Relaxed point defects in Cu2ZnSnSe2S2 (Fmm2)

Each is one defect in a periodic cell, named by the atoms that it adds and removes. Nearby atoms may have rearranged, and its site needn't be the most stable one. Unless it was free, the lattice is the bulk crystal's, which may come from another functional.

One interstitial Co atom (CoCu12S12Se12Sn6Zn6, charge -3, atomic moments summing to 1.9 μB), loosely relaxed in r2SCAN:
49
Lattice="-3.897 7.8771 5.5755 -3.897 7.8771 -5.5755 -7.7941 -7.8771 0" pbc="T T T"
Cu -5.979 5.839 -5.542
S -10.365 -0.082 -4.48
S -6.029 7.865 -4.456
S -5.898 3.877 -4.402
S -9.657 4.05 -4.432
Sn -7.735 0.135 -3.554
Zn -7.803 3.898 -3.003
Sn -11.722 3.968 -2.959
Zn -4.251 7.87 -2.982
Sn -3.937 3.91 -2.911
Sn -7.934 7.857 -2.926
Se -7.819 -1.831 -1.664
Se -7.853 1.986 -1.563
Se -7.679 5.798 -1.46
Se -7.672 9.939 -1.504
Se -11.753 1.837 -1.447
Se -3.952 1.826 -1.444
Se -3.932 6.002 -1.434
Se -11.711 6.054 -1.27
Co -13.035 7.927 -0.791
Cu -9.679 -1.93 -0.14
Cu -5.972 -1.918 -0.141
Cu -5.972 1.942 -0.084
Cu -9.752 1.981 -0.085
Cu -2.066 2.01 0.022
Cu -13.851 5.737 0.038
Cu -9.627 5.936 -0.013
Cu -9.531 9.798 0.04
Cu -6.107 -5.755 0.116
Cu -5.788 9.703 0.131
Cu -5.766 5.968 0.157
S -9.581 0.014 1.012
S -5.96 -0.014 1.125
S -9.902 3.943 1.052
S -5.825 3.897 1.091
S -2.035 4.008 1.095
S -9.141 7.839 1.096
S -5.856 11.714 1.204
S -5.457 7.842 1.396
Zn -3.942 3.916 2.434
Zn -7.813 0.019 2.499
Zn -11.708 4.082 2.538
Sn -7.882 3.884 2.59
Zn -7.426 7.822 2.566
Sn -11.152 0.012 3.011
Se -11.839 2.278 4.146
Se -4.07 5.617 4.131
Se -7.833 5.995 4.128
Se -7.666 1.796 4.251

One interstitial Co atom (CoCu12S12Se12Sn6Zn6, charge -2, atomic moments summing to 1.1 μB), relaxed in r2SCAN:
49
Lattice="-3.897 7.8771 5.5755 -3.897 7.8771 -5.5755 -7.7941 -7.8771 0" pbc="T T T"
S -9.577 3.859 -4.477
S -5.876 3.928 -4.451
S -9.946 -0.03 -4.403
S -5.816 7.854 -4.439
Zn -7.768 3.866 -3.051
Sn -3.902 3.946 -2.97
Sn -11.666 4.008 -2.961
Sn -7.81 7.887 -2.982
Zn -3.997 7.887 -2.973
Sn -7.765 0.001 -2.691
Se -11.73 1.844 -1.452
Se -3.905 1.874 -1.483
Se -7.79 5.797 -1.517
Se -3.921 5.997 -1.454
Se -7.787 9.967 -1.503
Se -11.705 6.239 -1.385
Se -7.819 -2.144 -1.276
Se -7.822 2.151 -1.286
Cu -1.948 1.921 -0.075
Cu -9.835 -2.011 0.049
Cu -5.781 -2.035 0.003
Cu -9.858 2.036 0.033
Cu -5.807 2.029 0.025
Cu -13.628 5.918 0.037
Cu -9.762 5.945 -0.046
Cu -5.893 5.968 -0.033
Cu -13.61 9.76 0.013
Cu -9.75 9.866 -0.038
Cu -5.878 9.863 -0.023
Co -11.644 7.883 0.477
S -9.421 7.9 0.997
S -9.733 0.007 1.105
S -5.866 -0.004 1.074
S -2.038 3.856 1.102
S -9.912 4.023 1.119
S -5.741 4.018 1.103
S -5.859 7.899 1.146
S -13.595 3.938 1.155
Zn -7.783 -0.001 2.383
Zn -3.886 3.951 2.472
Sn -11.678 0.004 2.62
Sn -7.813 3.868 2.617
Zn -11.709 3.995 2.566
Zn -7.734 7.867 2.568
Se -11.661 2.067 4.115
Se -3.862 5.8 4.1
Se -7.772 6.039 4.115
Se -7.785 1.632 4.184
Cu -5.832 5.894 5.52

One interstitial Co atom (CoCu12S12Se12Sn6Zn6, atomic moments summing to 1.1 μB), loosely relaxed in r2SCAN:
49
Lattice="-3.897 7.8771 5.5755 -3.897 7.8771 -5.5755 -7.7941 -7.8771 0" pbc="T T T"
S -9.889 -0.014 -4.413
S -9.634 3.88 -4.426
S -5.859 3.914 -4.441
S -5.822 7.865 -4.429
Sn -11.66 3.945 -2.985
Zn -7.748 3.909 -3.034
Sn -3.878 3.936 -2.976
Sn -7.8 7.885 -2.959
Zn -3.998 7.882 -2.981
Sn -7.782 -0.002 -2.769
Se -7.777 5.814 -1.473
Se -3.884 5.985 -1.453
Se -11.688 6.067 -1.46
Se -7.772 9.944 -1.459
Se -11.682 1.899 -1.448
Se -3.865 1.894 -1.446
Se -7.786 2.104 -1.352
Se -7.783 -2.098 -1.341
Cu -9.778 -1.99 0.036
Cu -5.812 -2.017 0.033
Cu -9.782 2.018 0.035
Cu -5.816 2.001 0.019
Cu -1.919 1.954 -0.026
Cu -13.59 5.933 0.022
Cu -5.854 5.926 -0.025
Cu -9.761 5.964 -0.049
Cu -13.568 9.777 -0.008
Cu -9.752 9.811 -0.032
Cu -5.846 9.852 -0.009
Co -11.598 7.862 0.417
S -9.714 0.008 1.131
S -5.86 -0.007 1.112
S -1.987 3.903 1.146
S -9.8 3.997 1.142
S -9.495 7.888 1.125
S -13.569 3.938 1.162
S -5.757 3.972 1.154
S -5.826 7.879 1.15
Zn -7.781 0.005 2.442
Sn -11.662 0.007 2.637
Zn -11.672 3.968 2.561
Sn -7.778 3.953 2.586
Zn -3.871 3.95 2.551
Zn -7.661 7.868 2.604
Se -7.767 1.833 4.098
Se -11.646 2.07 4.128
Se -3.857 5.822 4.134
Se -7.767 5.983 4.141
Cu -5.822 5.893 5.555

One interstitial Co atom (CoCu12S12Se12Sn6Zn6, charge +2, atomic moments summing to 2.8 μB), loosely relaxed in r2SCAN:
49
Lattice="-3.897 7.8771 5.5755 -3.897 7.8771 -5.5755 -7.7941 -7.8771 0" pbc="T T T"
S -9.781 -0.018 -4.395
S -5.887 3.948 -4.442
S -9.723 3.98 -4.389
S -5.838 7.878 -4.429
Sn -11.753 3.939 -2.97
Zn -7.786 3.968 -3.039
Zn -3.991 7.867 -3.027
Sn -7.736 0.023 -2.925
Sn -3.94 3.916 -2.927
Sn -7.815 7.902 -2.949
Se -11.677 1.883 -1.46
Se -7.802 5.836 -1.454
Se -7.819 9.971 -1.455
Se -7.783 -2.044 -1.437
Se -3.894 1.865 -1.422
Se -7.794 2.091 -1.448
Se -11.654 6.014 -1.423
Se -3.898 5.995 -1.45
Cu -5.816 -1.978 -0.054
Cu -5.863 9.806 -0.079
Cu -5.851 -5.82 0.043
Cu -9.756 -1.952 -0.022
Cu -9.749 1.984 -0.015
Cu -5.863 1.985 -0.009
Cu -1.962 1.971 -0.002
Cu -9.705 5.924 0.025
Cu -5.869 5.867 -0.03
Cu -9.736 9.849 0.021
Cu -9.668 13.795 -0.024
Cu -13.573 5.721 0.192
S -9.719 0.012 1.135
S -5.866 -0.012 1.105
S -9.799 3.936 1.137
S -2.015 3.951 1.116
S -5.961 7.846 1.082
S -5.812 3.932 1.173
S -9.679 7.885 1.165
S -5.803 11.68 1.238
Zn -7.746 0.014 2.429
Zn -3.89 3.964 2.535
Sn -3.998 7.932 2.515
Zn -11.656 3.958 2.575
Sn -7.818 3.958 2.604
Zn -7.794 7.869 2.57
Se -7.773 1.857 4.117
Se -11.682 2.041 4.149
Se -3.799 5.912 4.116
Se -7.733 5.981 4.148
Co -9.592 -0.147 4.418
